Relaxed structures from a DFT study of these cases:
- rutile TiO2 with 1 Al for Ti and 1 V for Ti in 16 formula units; lowest arrangement found, stress-free
- anatase TiO2 with 1 Al for Ti and 1 V for Ti in 16 formula units; lowest arrangement found, stress-free
- α-PbO2-type TiO2 with 1 Al for Ti and 1 V for Ti in 16 formula units; lowest arrangement found, stress-free
- brookite TiO2 with 1 Al for Ti and 1 V for Ti in 16 formula units; lowest arrangement found, stress-free

They can include metastable forms, forms that only their symmetry keeps from distorting, and reference structures, such as a clean host or a free molecule. Many lattices were held, and may come from another functional. Learned potentials proposed many of the starting structures, and made any amorphous part.

A crystal, started in the rutile structure (AlTi14VO32), loosely relaxed in PBEsol with the lattice free:
{"group": "Cm", "cell": {"a": 11.715, "b": 13.0, "c": 8.722, "beta": 132.14}, "sites": [["Al", "2a", 0.3707, 0, 0.4996], ["O", "2a", 0.024, 0.5, 0.8011], ["O", "2a", 0.0263, 0, 0.805], ["O", "2a", 0.2232, 0, 0.1996], ["O", "2a", 0.2254, 0.5, 0.2028], ["O", "2a", 0.274, 0, 0.8027], ["O", "2a", 0.2756, 0.5, 0.8011], ["O", "2a", 0.4692, 0.5, 0.1942], ["O", "2a", 0.4743, 0, 0.1968], ["O", "4b", 0.0271, 0.2505, 0.3058], ["O", "4b", 0.2218, 0.2504, 0.6958], ["O", "4b", 0.249, 0.3484, 0.0006], ["O", "4b", 0.2494, 0.1522, 0.0005], ["O", "4b", 0.2502, 0.0955, 0.5002], ["O", "4b", 0.2564, 0.4043, 0.4995], ["O", "4b", 0.2763, 0.2489, 0.3048], ["O", "4b", 0.472, 0.249, 0.6964], ["O", "4b", 0.4945, 0.4028, 0.5002], ["O", "4b", 0.4959, 0.0967, 0.4998], ["O", "4b", 0.4989, 0.3477, 0.0006], ["O", "4b", 0.4993, 0.1516, 0.0005], ["Ti", "2a", 0.0032, 0, 0.0043], ["Ti", "2a", 0.1065, 0, 0.4916], ["Ti", "2a", 0.1083, 0.5, 0.49], ["Ti", "2a", 0.2425, 0, 0.9988], ["Ti", "2a", 0.2426, 0.5, 0.983], ["Ti", "2a", 0.4863, 0, 0.9833], ["Ti", "4b", 0.1222, 0.2502, 0.0011], ["Ti", "4b", 0.2488, 0.2354, 0.501], ["Ti", "4b", 0.3721, 0.2499, 0.0007], ["Ti", "4b", 0.4979, 0.2477, 0.5008], ["V", "2a", 0.3484, 0.5, 0.4778]]}

A crystal, started in the rutile structure (AlTi14VO32), loosely relaxed in PBEsol with the lattice free:
{"group": "Cm", "cell": {"a": 11.714, "b": 12.966, "c": 8.731, "beta": 132.06}, "sites": [["Al", "2a", 0.3791, 0, 0.0043], ["O", "2a", 0.0962, 0.5, 0.1911], ["O", "2a", 0.0999, 0, 0.1934], ["O", "2a", 0.1522, 0.5, 0.8022], ["O", "2a", 0.1606, 0, 0.805], ["O", "2a", 0.3529, 0, 0.1976], ["O", "2a", 0.3536, 0.5, 0.1969], ["O", "2a", 0.397, 0, 0.7964], ["O", "2a", 0.4057, 0.5, 0.8018], ["O", "4b", 0.0991, 0.2499, 0.6922], ["O", "4b", 0.1268, 0.3487, 0.9975], ["O", "4b", 0.1269, 0.4027, 0.4989], ["O", "4b", 0.1272, 0.1525, 0.9984], ["O", "4b", 0.1335, 0.0965, 0.4984], ["O", "4b", 0.1552, 0.2512, 0.3032], ["O", "4b", 0.3495, 0.2511, 0.6929], ["O", "4b", 0.3701, 0.096, 0.5014], ["O", "4b", 0.3767, 0.3465, 0.998], ["O", "4b", 0.3774, 0.149, 0.9977], ["O", "4b", 0.3788, 0.4029, 0.4979], ["O", "4b", 0.4049, 0.249, 0.3038], ["Ti", "2a", 0.0056, 0.5, 0.4928], ["Ti", "2a", 0.0224, 0, 0.5219], ["Ti", "2a", 0.1311, 0, 0.01], ["Ti", "2a", 0.146, 0.5, 0.0151], ["Ti", "2a", 0.2468, 0.5, 0.4822], ["Ti", "2a", 0.3804, 0.5, 0.993], ["Ti", "4b", 0.006, 0.2532, 0.9973], ["Ti", "4b", 0.1288, 0.2478, 0.4968], ["Ti", "4b", 0.2583, 0.246, 0.998], ["Ti", "4b", 0.3793, 0.2564, 0.4989], ["V", "2a", 0.2777, 0, 0.5308]]}

A crystal, started in the rutile structure (AlTi14VO32), loosely relaxed in PBEsol with the lattice free:
{"group": "Cm", "cell": {"a": 11.709, "b": 12.958, "c": 8.737, "beta": 132.07}, "sites": [["Al", "2a", 0.4955, 0.5, 0.9908], ["O", "2a", 0.0199, 0.5, 0.7981], ["O", "2a", 0.0212, 0, 0.7985], ["O", "2a", 0.214, 0, 0.1919], ["O", "2a", 0.2215, 0.5, 0.1924], ["O", "2a", 0.2749, 0, 0.8033], ["O", "2a", 0.2785, 0.5, 0.8044], ["O", "2a", 0.4688, 0, 0.1941], ["O", "2a", 0.477, 0.5, 0.1981], ["O", "4b", 0.0027, 0.0962, 0.4953], ["O", "4b", 0.0244, 0.2509, 0.3023], ["O", "4b", 0.2192, 0.2511, 0.692], ["O", "4b", 0.2381, 0.0959, 0.4963], ["O", "4b", 0.2467, 0.1525, 0.9969], ["O", "4b", 0.2469, 0.3485, 0.9977], ["O", "4b", 0.2477, 0.4027, 0.4959], ["O", "4b", 0.2747, 0.249, 0.3033], ["O", "4b", 0.469, 0.2503, 0.6916], ["O", "4b", 0.496, 0.0973, 0.4971], ["O", "4b", 0.4968, 0.3508, 0.9976], ["O", "4b", 0.4974, 0.1537, 0.998], ["Ti", "2a", 0.1326, 0.5, 0.5142], ["Ti", "2a", 0.2282, 0.5, 0.9803], ["Ti", "2a", 0.2445, 0, 0.9851], ["Ti", "2a", 0.3636, 0, 0.4732], ["Ti", "2a", 0.3844, 0.5, 0.5055], ["Ti", "2a", 0.4961, 0, 0.0052], ["Ti", "4b", 0.1188, 0.2462, 0.9973], ["Ti", "4b", 0.2477, 0.2562, 0.4985], ["Ti", "4b", 0.371, 0.2535, 0.9978], ["Ti", "4b", 0.497, 0.2501, 0.496], ["V", "2a", 0.1139, 0, 0.4641]]}

A crystal, started in the rutile structure (1 Al, 32 O, 14 Ti and 1 V atoms), loosely relaxed in PBEsol with the lattice free:
48
Lattice="4.5891 4.5854 5.8588 4.5887 4.5912 -5.863 -4.5766 4.5787 -5.8633" pbc="T T T"
O 0.899 8.273 -10.273
Ti 2.235 6.893 -7.47
Ti -2.201 6.778 -7.345
O 0.896 8.255 -7.322
Ti 4.561 4.606 -5.855
O -1.384 7.765 -5.866
O 1.395 10.536 -5.872
O 1.368 5.957 -5.78
O 3.151 7.731 -5.766
V 2.165 6.927 -4.572
O 0.868 3.672 -4.44
O -0.903 5.442 -4.439
O 3.658 5.484 -4.407
Ti -2.209 6.782 -4.416
O 0.928 8.208 -4.404
O 5.486 8.277 -4.404
O 3.703 10.06 -4.403
Ti 4.55 4.614 -2.987
O 1.414 5.985 -3
O 3.179 7.757 -3.007
Ti 4.579 9.149 -3.007
O -1.408 3.174 -2.935
O 3.182 3.186 -2.936
Ti 0.032 4.601 -2.902
O 5.965 5.974 -2.937
O -1.385 7.762 -2.943
O 1.394 10.535 -2.943
O 5.983 10.566 -2.945
Ti 2.292 6.955 -1.601
O 0.884 3.68 -1.478
O -0.893 5.454 -1.477
O 3.674 5.483 -1.485
Ti 6.792 6.958 -1.483
O 0.893 8.265 -1.491
O 5.474 8.282 -1.438
O 3.711 10.047 -1.436
Ti 4.535 4.627 -0.069
O 1.376 1.386 -0.011
Ti 0.074 4.645 -0.018
O 1.413 5.989 -0.022
O 3.203 7.781 -0.041
O 7.774 7.772 -0.011
Al 4.557 9.127 -0.011
Ti 2.336 6.928 1.347
Ti 6.798 6.946 1.444
O 3.694 5.472 1.451
Ti 4.535 4.627 2.949
O 3.663 5.482 4.393

A crystal, started in the rutile structure (AlTi14VO32), relaxed in PBEsol with the lattice free:
{"group": "Cm", "cell": {"a": 11.716, "b": 13.02, "c": 8.715, "beta": 132.18}, "sites": [["Al", "2a", 0.0053, 0.5, 0.5006], ["O", "2a", 0.0962, 0, 0.192], ["O", "2a", 0.0994, 0.5, 0.1981], ["O", "2a", 0.1493, 0, 0.8025], ["O", "2a", 0.1507, 0.5, 0.799], ["O", "2a", 0.3462, 0.5, 0.1936], ["O", "2a", 0.3507, 0, 0.2], ["O", "2a", 0.3961, 0.5, 0.7934], ["O", "2a", 0.4014, 0, 0.8032], ["O", "4b", 0.0959, 0.2492, 0.6924], ["O", "4b", 0.1238, 0.1517, 0.9976], ["O", "4b", 0.1241, 0.3478, 0.9977], ["O", "4b", 0.1248, 0.0963, 0.4985], ["O", "4b", 0.1257, 0.4049, 0.4977], ["O", "4b", 0.1517, 0.2487, 0.3024], ["O", "4b", 0.347, 0.2488, 0.6932], ["O", "4b", 0.3645, 0.4038, 0.4979], ["O", "4b", 0.3735, 0.3481, 0.9964], ["O", "4b", 0.3747, 0.1521, 0.9994], ["O", "4b", 0.3794, 0.0954, 0.4985], ["O", "4b", 0.4013, 0.2505, 0.3028], ["Ti", "2a", 0.0133, 0, 0.5053], ["Ti", "2a", 0.1231, 0.5, 0.9917], ["Ti", "2a", 0.1366, 0, 0.0104], ["Ti", "2a", 0.2491, 0, 0.4965], ["Ti", "2a", 0.3715, 0.5, 0.9982], ["Ti", "2a", 0.3861, 0, 0.0118], ["Ti", "4b", 0.0012, 0.2499, 0.9973], ["Ti", "4b", 0.1252, 0.2631, 0.4975], ["Ti", "4b", 0.2513, 0.2498, 0.9975], ["Ti", "4b", 0.3746, 0.2372, 0.4974], ["V", "2a", 0.2713, 0.5, 0.5144]]}

A crystal, started in the rutile structure (AlTi14VO32), relaxed in r2SCAN+rVV10 with the lattice free:
{"group": "Cm", "cell": {"a": 11.757, "b": 12.986, "c": 8.721, "beta": 132.34}, "sites": [["Al", "2a", 0.0057, 0.5, 0.5008], ["O", "2a", 0.0965, 0, 0.1921], ["O", "2a", 0.0997, 0.5, 0.1982], ["O", "2a", 0.1501, 0, 0.803], ["O", "2a", 0.1504, 0.5, 0.7982], ["O", "2a", 0.3466, 0.5, 0.1937], ["O", "2a", 0.3513, 0, 0.2009], ["O", "2a", 0.3962, 0.5, 0.7927], ["O", "2a", 0.4016, 0, 0.8031], ["O", "4b", 0.0962, 0.2489, 0.6926], ["O", "4b", 0.124, 0.1516, 0.9977], ["O", "4b", 0.1241, 0.3478, 0.9975], ["O", "4b", 0.1252, 0.0965, 0.4984], ["O", "4b", 0.1253, 0.4048, 0.4977], ["O", "4b", 0.1518, 0.2485, 0.3022], ["O", "4b", 0.3472, 0.2487, 0.6933], ["O", "4b", 0.3648, 0.404, 0.4979], ["O", "4b", 0.3734, 0.3482, 0.9958], ["O", "4b", 0.3752, 0.1521, 0.9999], ["O", "4b", 0.3801, 0.0954, 0.4985], ["O", "4b", 0.4012, 0.2508, 0.3025], ["Ti", "2a", 0.0136, 0, 0.5053], ["Ti", "2a", 0.1224, 0.5, 0.9916], ["Ti", "2a", 0.1366, 0, 0.0112], ["Ti", "2a", 0.2498, 0, 0.4967], ["Ti", "2a", 0.3702, 0.5, 0.9974], ["Ti", "2a", 0.3855, 0, 0.0123], ["Ti", "4b", 0.1251, 0.2626, 0.4974], ["Ti", "4b", 0.25, 0.2498, 0.9974], ["Ti", "4b", 0.3746, 0.2375, 0.4975], ["Ti", "4b", 0.4999, 0.2501, 0.9974], ["V", "2a", 0.2711, 0.5, 0.5142]]}

A crystal, started in the rutile structure (AlTi14VO32), relaxed in LDA with the lattice free:
{"group": "Cm", "cell": {"a": 11.631, "b": 12.889, "c": 8.647, "beta": 132.23}, "sites": [["Al", "2a", 0.0054, 0.5, 0.5003], ["O", "2a", 0.0966, 0, 0.193], ["O", "2a", 0.1004, 0.5, 0.1997], ["O", "2a", 0.15, 0, 0.8027], ["O", "2a", 0.1504, 0.5, 0.7983], ["O", "2a", 0.3467, 0.5, 0.1945], ["O", "2a", 0.3513, 0, 0.2007], ["O", "2a", 0.3967, 0.5, 0.7939], ["O", "2a", 0.4014, 0, 0.8031], ["O", "4b", 0.0966, 0.2491, 0.693], ["O", "4b", 0.1239, 0.1515, 0.9976], ["O", "4b", 0.1244, 0.348, 0.998], ["O", "4b", 0.1249, 0.097, 0.4985], ["O", "4b", 0.1266, 0.4047, 0.498], ["O", "4b", 0.1517, 0.2488, 0.3019], ["O", "4b", 0.3476, 0.2488, 0.6938], ["O", "4b", 0.3652, 0.4034, 0.498], ["O", "4b", 0.3737, 0.3483, 0.9966], ["O", "4b", 0.3748, 0.1519, 0.9993], ["O", "4b", 0.3796, 0.0957, 0.4986], ["O", "4b", 0.4013, 0.2507, 0.3023], ["Ti", "2a", 0.0117, 0, 0.5035], ["Ti", "2a", 0.1234, 0.5, 0.9924], ["Ti", "2a", 0.1351, 0, 0.0097], ["Ti", "2a", 0.2504, 0, 0.4977], ["Ti", "2a", 0.3712, 0.5, 0.9962], ["Ti", "2a", 0.3841, 0, 0.0106], ["Ti", "4b", 0.1253, 0.2615, 0.4977], ["Ti", "4b", 0.25, 0.2498, 0.9977], ["Ti", "4b", 0.3748, 0.2384, 0.4976], ["Ti", "4b", 0.5, 0.2501, 0.9976], ["V", "2a", 0.2681, 0.5, 0.5106]]}

A crystal, started in the columbite structure (1 Al, 32 O, 14 Ti and 1 V atoms), loosely relaxed in PBEsol with the lattice free:
48
Lattice="4.5307 5.4951 -0.0003 4.5039 -5.4729 -0.0015 0.0019 -0.0011 -9.7241" pbc="T T T"
O 3.488 -0.684 -9.381
O 3.27 -3.384 -9.29
O 7.984 -0.636 -9.333
O 3.27 2.103 -9.332
Ti 4.56 -4.525 -8.513
Al 2.244 -1.908 -8.502
Ti 6.802 -1.774 -8.462
Ti 4.508 0.985 -8.472
O 5.741 -3.361 -7.685
O 1.051 -0.663 -7.706
O 5.536 -0.625 -7.699
O 5.741 2.13 -7.689
O 3.262 -2.069 -6.924
O 3.486 0.658 -6.889
O 8.02 0.666 -6.888
O 3.303 3.409 -6.896
Ti 4.465 -0.974 -6.104
Ti 6.79 1.799 -6.078
Ti 4.593 4.586 -6.148
Ti 2.264 1.815 -6.021
O 5.741 -2.076 -5.253
O 1.048 0.646 -5.247
O 5.571 0.668 -5.237
O 5.758 3.412 -5.239
O 3.29 -3.366 -4.459
O 3.487 -0.637 -4.455
O 8.004 -0.621 -4.451
O 3.309 2.101 -4.443
Ti 2.236 -1.777 -3.681
Ti 4.488 -4.535 -3.623
Ti 6.77 -1.724 -3.636
Ti 4.571 0.957 -3.629
O 5.735 -3.385 -2.831
O 1.047 -0.653 -2.806
O 5.53 -0.63 -2.763
O 5.778 2.125 -2.79
O 3.377 -2.031 -1.984
O 3.496 0.631 -2.014
O 8.004 0.679 -2.02
O 3.295 3.388 -2.014
Ti 2.28 1.776 -1.26
Ti 4.559 4.5 -1.179
V 4.44 -0.983 -1.119
Ti 6.756 1.753 -1.144
O 5.658 -2.033 -0.43
O 5.522 0.633 -0.387
O 1.039 0.651 -0.397
O 5.789 3.405 -0.372

A crystal, started in the columbite structure (1 Al, 32 O, 14 Ti and 1 V atoms), loosely relaxed in PBEsol with the lattice free:
48
Lattice="4.5151 5.4818 0.0048 4.5198 -5.4857 0.0077 -0.0134 0.0025 -9.7262" pbc="T T T"
O 3.311 -3.367 -9.285
O 3.499 -0.63 -9.279
O 8.028 -0.623 -9.261
O 3.272 2.125 -9.334
Al 6.804 -1.854 -8.455
Ti 2.255 -1.751 -8.474
Ti 4.482 -4.515 -8.418
Ti 4.605 0.916 -8.424
O 5.774 -3.343 -7.661
O 5.584 -0.617 -7.658
O 1.057 -0.603 -7.639
O 5.763 2.126 -7.636
O 3.292 3.439 -6.884
O 3.317 -2.067 -6.845
O 3.517 0.673 -6.847
O 8.025 0.688 -6.828
Ti 4.577 -0.927 -6.078
Ti 2.259 1.822 -6.06
Ti 6.82 1.881 -5.99
Ti 4.493 4.524 -6.037
O 5.755 -2.071 -5.183
O 1.056 0.692 -5.203
O 5.581 0.686 -5.2
O 5.761 3.419 -5.203
O 3.323 -3.361 -4.399
O 3.511 -0.599 -4.406
O 8.013 -0.617 -4.401
O 3.305 2.133 -4.417
Ti 4.554 0.986 -3.656
Ti 4.586 -4.5 -3.573
Ti 6.788 -1.755 -3.583
Ti 2.288 -1.72 -3.577
O 1.047 -0.61 -2.781
O 5.553 -0.608 -2.757
O 5.752 2.116 -2.772
O 5.784 -3.358 -2.682
O 3.318 -2.06 -1.981
O 8.033 0.669 -1.961
O 3.306 3.396 -1.977
O 3.418 0.743 -1.935
Ti 6.795 1.831 -1.178
Ti 4.611 -0.993 -1.106
V 2.322 1.773 -1.106
Ti 4.457 4.539 -1.125
O 1.133 0.722 -0.381
O 5.552 0.669 -0.367
O 5.814 -2.066 -0.313
O 5.766 3.42 -0.34

A crystal, started in the columbite structure (1 Al, 32 O, 14 Ti and 1 V atoms), loosely relaxed in PBEsol with the lattice free:
48
Lattice="4.5175 5.4826 0.0031 4.5157 -5.4811 0.0075 -0.0114 0.0039 -9.7243" pbc="T T T"
O 3.278 -3.391 -9.295
O 3.471 -0.628 -9.325
O 7.986 -0.612 -9.295
O 3.293 2.097 -9.328
Al 4.506 -4.615 -8.516
Ti 2.259 -1.789 -8.528
Ti 6.749 -1.796 -8.487
Ti 4.499 0.954 -8.503
O 5.709 -3.406 -7.696
O 0.99 -0.618 -7.699
O 5.53 -0.649 -7.689
O 5.747 2.091 -7.603
O 3.262 -2.109 -6.884
O 3.496 0.639 -6.879
O 7.931 0.723 -6.893
O 3.274 3.391 -6.904
Ti 2.18 1.8 -6.156
Ti 4.462 -0.985 -6.092
V 6.787 1.727 -6.092
Ti 4.567 4.474 -6.068
O 5.729 -2.093 -5.254
O 1.006 0.627 -5.279
O 5.644 0.696 -5.303
O 5.756 3.364 -5.262
O 3.272 -3.404 -4.551
O 8.002 -0.657 -4.474
O 3.499 -0.643 -4.471
O 3.29 2.086 -4.472
Ti 6.79 -1.805 -3.658
Ti 4.514 -4.538 -3.647
Ti 2.256 -1.793 -3.615
Ti 4.483 0.993 -3.597
O 5.729 -3.398 -2.825
O 1.036 -0.635 -2.828
O 5.552 -0.64 -2.841
O 5.762 2.102 -2.838
O 3.31 -2.098 -2.046
O 7.996 0.641 -2.041
O 3.483 0.658 -2.036
O 3.296 3.399 -2.038
Ti 4.551 -0.936 -1.227
Ti 2.199 1.769 -1.18
Ti 4.481 4.529 -1.193
Ti 6.835 1.796 -1.137
O 5.749 -2.095 -0.406
O 5.551 0.641 -0.386
O 1.009 0.667 -0.374
O 5.747 3.382 -0.382

A crystal, started in the columbite structure (AlTi14VO32), loosely relaxed in PBEsol with the lattice free:
{"group": "C2", "cell": {"a": 9.039, "b": 10.966, "c": 9.723, "beta": 90.05}, "sites": [["Al", "2b", 0, 0.9203, 0.5], ["O", "4c", 0.1122, 0.5556, 0.5842], ["O", "4c", 0.1122, 0.4394, 0.3426], ["O", "4c", 0.1127, 0.9371, 0.3377], ["O", "4c", 0.1129, 0.4402, 0.8327], ["O", "4c", 0.1143, 0.0567, 0.5822], ["O", "4c", 0.1145, 0.0576, 0.0857], ["O", "4c", 0.1151, 0.9404, 0.8339], ["O", "4c", 0.1159, 0.5581, 0.0846], ["O", "4c", 0.1255, 0.3126, 0.5807], ["O", "4c", 0.134, 0.6908, 0.8338], ["O", "4c", 0.1351, 0.8096, 0.085], ["O", "4c", 0.1353, 0.1903, 0.8335], ["O", "4c", 0.1364, 0.8083, 0.5807], ["O", "4c", 0.1367, 0.3076, 0.0846], ["O", "4c", 0.1376, 0.1893, 0.3339], ["O", "4c", 0.1392, 0.6902, 0.3341], ["Ti", "2a", 0, 0.4089, 0], ["Ti", "2a", 0, 0.9152, 0], ["Ti", "4c", 0.0033, 0.5854, 0.2466], ["Ti", "4c", 0.0038, 0.0865, 0.7455], ["Ti", "4c", 0.2428, 0.8392, 0.2485], ["Ti", "4c", 0.243, 0.6594, 0.5041], ["Ti", "4c", 0.2431, 0.8344, 0.7424], ["Ti", "4c", 0.2458, 0.1634, 0.002], ["V", "2b", 0, 0.4074, 0.5]]}

A crystal, started in the columbite structure (1 Al, 32 O, 14 Ti and 1 V atoms), loosely relaxed in PBEsol with the lattice free:
48
Lattice="4.515 5.4805 -0.0003 4.5186 -5.4836 0.0021 -0.0019 0.0021 -9.7265" pbc="T T T"
O 3.272 -3.396 -9.342
O 3.491 -0.646 -9.32
O 8.018 -0.646 -9.3
O 3.29 2.106 -9.321
Ti 4.558 0.957 -8.553
Ti 4.494 -4.486 -8.539
Ti 2.243 -1.793 -8.536
Ti 6.756 -1.799 -8.533
O 5.765 -3.381 -7.672
O 5.569 -0.654 -7.679
O 5.745 2.092 -7.686
O 1.018 -0.663 -7.606
O 3.277 -2.106 -6.895
O 3.491 0.643 -6.895
O 8.011 0.629 -6.894
O 3.384 3.447 -6.851
Ti 4.494 -0.946 -6.081
Ti 6.815 1.749 -6.108
V 4.54 4.48 -6.071
Ti 2.225 1.715 -6.042
O 5.761 -2.1 -5.277
O 1.012 0.618 -5.262
O 5.558 0.654 -5.253
O 5.655 3.435 -5.284
O 3.267 -3.373 -4.473
O 3.473 -0.666 -4.468
O 8.017 -0.655 -4.535
O 3.289 2.086 -4.458
Ti 6.768 -1.815 -3.666
Ti 4.447 -4.537 -3.569
Ti 2.317 -1.79 -3.556
Ti 4.571 0.988 -3.634
O 5.738 -3.381 -2.826
O 5.553 -0.651 -2.841
O 1.011 -0.642 -2.832
O 5.763 2.085 -2.802
O 3.293 -2.099 -2.006
O 3.475 0.639 -2.04
O 7.982 0.657 -2.019
O 3.285 3.384 -2.038
Ti 4.566 -0.879 -1.198
Ti 2.268 1.783 -1.226
Al 6.77 1.879 -1.203
Ti 4.493 4.542 -1.217
O 5.753 -2.089 -0.381
O 1.052 0.64 -0.372
O 5.56 0.654 -0.411
O 5.746 3.371 -0.404

A crystal, started in the columbite structure (AlTi14VO32), relaxed in PBEsol with the lattice free:
{"group": "C2", "cell": {"a": 9.037, "b": 10.963, "c": 9.729, "beta": 90.0}, "sites": [["Al", "2a", 0, 0.0753, 0], ["O", "4c", 0.1123, 0.5589, 0.3416], ["O", "4c", 0.1128, 0.0598, 0.8362], ["O", "4c", 0.1131, 0.5574, 0.8336], ["O", "4c", 0.1134, 0.4417, 0.5835], ["O", "4c", 0.1139, 0.942, 0.0824], ["O", "4c", 0.1149, 0.9402, 0.5855], ["O", "4c", 0.1149, 0.0584, 0.3351], ["O", "4c", 0.1151, 0.4408, 0.0858], ["O", "4c", 0.1261, 0.6859, 0.5789], ["O", "4c", 0.1333, 0.1874, 0.0819], ["O", "4c", 0.135, 0.6909, 0.0854], ["O", "4c", 0.1357, 0.3076, 0.8325], ["O", "4c", 0.1359, 0.8101, 0.3336], ["O", "4c", 0.1374, 0.807, 0.8341], ["O", "4c", 0.1377, 0.3073, 0.3354], ["O", "4c", 0.1377, 0.1906, 0.5829], ["Ti", "2a", 0, 0.5866, 0], ["Ti", "2b", 0, 0.0863, 0.5], ["Ti", "4c", 0, 0.9119, 0.7502], ["Ti", "4c", 0.001, 0.4129, 0.2498], ["Ti", "4c", 0.2398, 0.1633, 0.2375], ["Ti", "4c", 0.2457, 0.1594, 0.7525], ["Ti", "4c", 0.2474, 0.3393, 0.5036], ["Ti", "4c", 0.2497, 0.8362, 0.002], ["V", "2b", 0, 0.5928, 0.5]]}

A crystal, started in the columbite structure (AlTi14VO32), loosely relaxed in r2SCAN+rVV10 with the lattice free:
{"group": "C2", "cell": {"a": 9.029, "b": 10.963, "c": 9.737, "beta": 90.03}, "sites": [["Al", "2a", 0, 0.0756, 0], ["O", "4c", 0.1125, 0.5586, 0.3418], ["O", "4c", 0.1129, 0.0595, 0.837], ["O", "4c", 0.1137, 0.5571, 0.834], ["O", "4c", 0.1138, 0.4419, 0.5836], ["O", "4c", 0.114, 0.9427, 0.0822], ["O", "4c", 0.1153, 0.0578, 0.3354], ["O", "4c", 0.1153, 0.9405, 0.5858], ["O", "4c", 0.1155, 0.4412, 0.0862], ["O", "4c", 0.1256, 0.6862, 0.5792], ["O", "4c", 0.1324, 0.1875, 0.0819], ["O", "4c", 0.1347, 0.6914, 0.0856], ["O", "4c", 0.1353, 0.3075, 0.8326], ["O", "4c", 0.1354, 0.8097, 0.3338], ["O", "4c", 0.1371, 0.8065, 0.8344], ["O", "4c", 0.1372, 0.1909, 0.5832], ["O", "4c", 0.1373, 0.3067, 0.3355], ["Ti", "2a", 0, 0.5868, 0], ["Ti", "2b", 0, 0.0863, 0.5], ["Ti", "4c", 0, 0.9118, 0.2493], ["Ti", "4c", 0.0009, 0.4129, 0.2502], ["Ti", "4c", 0.2395, 0.1629, 0.2372], ["Ti", "4c", 0.2453, 0.1593, 0.7527], ["Ti", "4c", 0.2477, 0.3394, 0.5036], ["Ti", "4c", 0.2498, 0.8366, 0.002], ["V", "2b", 0, 0.5932, 0.5]]}

A crystal, started in the columbite structure (AlTi14VO32), loosely relaxed in LDA with the lattice free:
{"group": "C2", "cell": {"a": 8.965, "b": 10.856, "c": 9.658, "beta": 90.04}, "sites": [["Al", "2a", 0, 0.0757, 0], ["O", "4c", 0.1122, 0.5589, 0.3418], ["O", "4c", 0.1123, 0.0597, 0.8362], ["O", "4c", 0.113, 0.5573, 0.8332], ["O", "4c", 0.1132, 0.4423, 0.583], ["O", "4c", 0.1141, 0.9423, 0.0822], ["O", "4c", 0.1148, 0.9403, 0.5856], ["O", "4c", 0.1151, 0.4413, 0.0858], ["O", "4c", 0.1153, 0.0579, 0.3352], ["O", "4c", 0.1269, 0.6862, 0.5794], ["O", "4c", 0.1333, 0.188, 0.0816], ["O", "4c", 0.135, 0.6912, 0.0853], ["O", "4c", 0.1356, 0.3073, 0.8323], ["O", "4c", 0.136, 0.8094, 0.3335], ["O", "4c", 0.1375, 0.8068, 0.8339], ["O", "4c", 0.1377, 0.3071, 0.3354], ["O", "4c", 0.1377, 0.1907, 0.5827], ["Ti", "2a", 0, 0.586, 0], ["Ti", "2b", 0, 0.0854, 0.5], ["Ti", "4c", 0.0004, 0.9125, 0.249], ["Ti", "4c", 0.0008, 0.4133, 0.2501], ["Ti", "4c", 0.2404, 0.1637, 0.2384], ["Ti", "4c", 0.2459, 0.1599, 0.7524], ["Ti", "4c", 0.248, 0.3386, 0.5035], ["Ti", "4c", 0.2498, 0.3354, 0.9983], ["V", "2b", 0, 0.592, 0.5]]}

A crystal, started in the brookite structure (1 Al, 32 O, 14 Ti and 1 V atoms), loosely relaxed in PBEsol with the lattice free:
48
Lattice="-0.0127 5.4206 5.085 0.0142 5.4362 -5.1017 -9.1408 -0.0013 0.024" pbc="T T T"
Ti -1.127 4.86 -4.442
O -9.032 6.178 -4.141
O -4.474 6.173 -3.413
Ti -5.848 4.856 -3.304
O -2.195 4.842 -2.693
O -2.499 7.502 -2.699
O -6.662 3.299 -2.344
O -7.041 5.985 -2.334
V -3.423 5.788 -1.881
Ti -1.161 3.1 -1.813
Ti -1.197 8.659 -1.829
O -9.067 7.291 -1.607
O -9.072 1.817 -1.533
O -4.587 4.6 -1.529
O -0.142 4.58 -0.953
O -4.515 7.283 -0.961
O -4.505 1.855 -0.918
Ti -8.001 5.893 -0.687
Ti -5.769 8.605 -0.727
Ti -5.818 3.123 -0.613
O -2.532 5.97 -0.268
O -2.14 3.262 -0.158
O -2.128 8.681 -0.179
O -2.503 0.541 -0.145
O -7.064 2.016 0.179
O -6.719 4.771 0.194
O -7.063 7.492 0.219
O -6.736 10.225 0.186
Ti -1.223 4.856 0.7
Ti -3.45 7.567 0.678
Ti -3.398 2.165 0.755
O -9.104 6.202 0.949
O -4.694 8.907 0.942
O -4.717 3.461 0.967
O -0.129 3.484 1.587
O -4.522 6.188 1.604
O -0.144 8.89 1.659
Ti -8.036 2.136 1.878
Ti -5.834 4.901 1.89
Ti -7.965 7.543 1.872
O -2.153 4.787 2.354
O -2.504 7.493 2.354
O -6.726 3.263 2.736
O -7.098 5.983 2.781
Ti -3.441 5.915 3.269
O -4.713 4.578 3.502
O -0.139 4.572 4.158
Al -8.003 5.935 4.435

A crystal, started in the brookite structure (1 Al, 32 O, 14 Ti and 1 V atoms), loosely relaxed in PBEsol with the lattice free:
48
Lattice="-0.0306 5.4422 5.1122 -0.0053 5.4124 -5.0805 -9.14 0.0303 0.0226" pbc="T T T"
Al -1.209 4.834 -4.421
O -9.088 6.215 -4.128
O -4.501 6.222 -3.469
Ti -5.82 4.948 -3.179
O -2.109 4.82 -2.771
O -2.508 7.541 -2.698
O -6.688 3.311 -2.366
O -7.061 6.032 -2.333
Ti -1.198 3.231 -1.88
Ti -3.328 5.892 -1.878
Ti -1.146 8.657 -1.85
O -9.076 1.909 -1.623
O -4.688 4.62 -1.595
O -9.088 7.329 -1.566
O -4.479 1.898 -0.961
O -0.119 4.587 -0.951
O -4.467 7.354 -0.846
Ti -5.849 8.675 -0.758
Ti -5.736 3.222 -0.683
Ti -7.997 5.934 -0.628
O -2.458 0.573 -0.195
O -2.141 3.308 -0.216
O -2.489 6.031 -0.182
O -2.207 8.713 -0.1
O -7.056 2.084 0.174
O -6.707 4.812 0.192
O -7.054 7.541 0.211
O -6.685 10.222 0.211
Ti -3.392 2.152 0.697
Ti -1.263 4.907 0.682
V -3.48 7.733 0.675
O -4.68 3.504 0.942
O -9.078 6.237 0.962
O -4.604 8.937 1.043
O -0.144 3.498 1.614
O -4.505 6.253 1.574
O -0.159 8.95 1.584
Ti -8.079 2.102 1.782
Ti -5.742 4.944 1.844
Ti -8.029 7.675 1.857
O -2.535 7.543 2.293
O -2.141 4.831 2.354
O -6.705 3.294 2.738
O -7.077 6.018 2.75
Ti -3.383 5.961 3.273
O -4.686 4.633 3.495
O -0.184 4.608 4.197
Ti -8.009 5.957 4.389
